Relaxed structures: Ir(001) on NaTaO3(001) (orthorhombic perovskite structure)

The metal film is strained to fit the substrate, and the learned potential PET-MAD placed it. DFT then relaxed the substrate's upper half and the film's two nearest planes, with the rest of the film rigid.

The substrate's slab alone (8 Na, 24 O and 8 Ta atoms), relaxed in r2SCAN+rVV10:
40
Lattice="5.5038 0 0 0 7.7425 0 0 0 28.5929" pbc="T T F"
O 1.671 0.068 5.5
O 1.671 3.806 5.5
Na 2.884 5.808 6.002
O 5.296 5.808 6.092
Na 2.881 1.936 6.284
O 5.274 1.937 6.453
Ta 0.219 3.908 6.546
Ta 0.219 7.707 6.546
O 3.812 4.049 7.518
O 3.812 7.566 7.518
O 1.047 4.083 8.182
O 1.047 7.533 8.182
O 2.613 1.936 8.829
Ta 2.897 0.017 9.145
Ta 2.897 3.856 9.145
Na 0.255 1.936 9.333
Na 5.495 5.808 9.321
O 2.808 5.807 9.508
O 4.342 0.29 10.346
O 4.342 3.581 10.346
O 1.609 0.236 10.83
O 1.609 3.636 10.83
O 0.004 5.807 11.639
Na 3 1.935 11.806
Na 2.758 5.806 11.805
Ta 0.135 0.009 12.004
Ta 0.134 3.861 12.004
O 5.371 1.935 12.288
O 3.779 4.06 12.96
O 3.779 7.552 12.96
O 1.031 4.051 13.641
O 1.031 7.562 13.641
Ta 2.949 3.904 14.597
Ta 2.949 7.708 14.597
O 2.495 1.935 14.695
Na 0.106 1.935 14.867
O 2.53 5.806 15.042
Na 0.108 5.806 15.151
O 4.395 0.067 15.649
O 4.395 3.802 15.649

The strained film alone (24 Ir atoms), relaxed in r2SCAN+rVV10:
24
Lattice="5.5038 0 0 0 7.7425 0 0 0 28.5929" pbc="T T F"
Ir 1.531 2.252 17.903
Ir 4.283 2.252 17.903
Ir 1.531 4.833 17.903
Ir 4.283 4.833 17.903
Ir 1.531 7.413 17.903
Ir 4.283 7.413 17.903
Ir 0.156 0.961 19.76
Ir 2.908 0.961 19.76
Ir 0.156 3.542 19.76
Ir 2.908 3.542 19.76
Ir 0.156 6.123 19.76
Ir 2.908 6.123 19.76
Ir 1.532 2.253 21.724
Ir 4.284 2.253 21.724
Ir 1.532 4.833 21.724
Ir 4.284 4.833 21.724
Ir 1.532 7.414 21.724
Ir 4.284 7.414 21.724
Ir 0.156 0.962 23.641
Ir 2.908 0.962 23.641
Ir 0.156 3.543 23.641
Ir 2.908 3.543 23.641
Ir 0.156 6.124 23.641
Ir 2.908 6.124 23.641
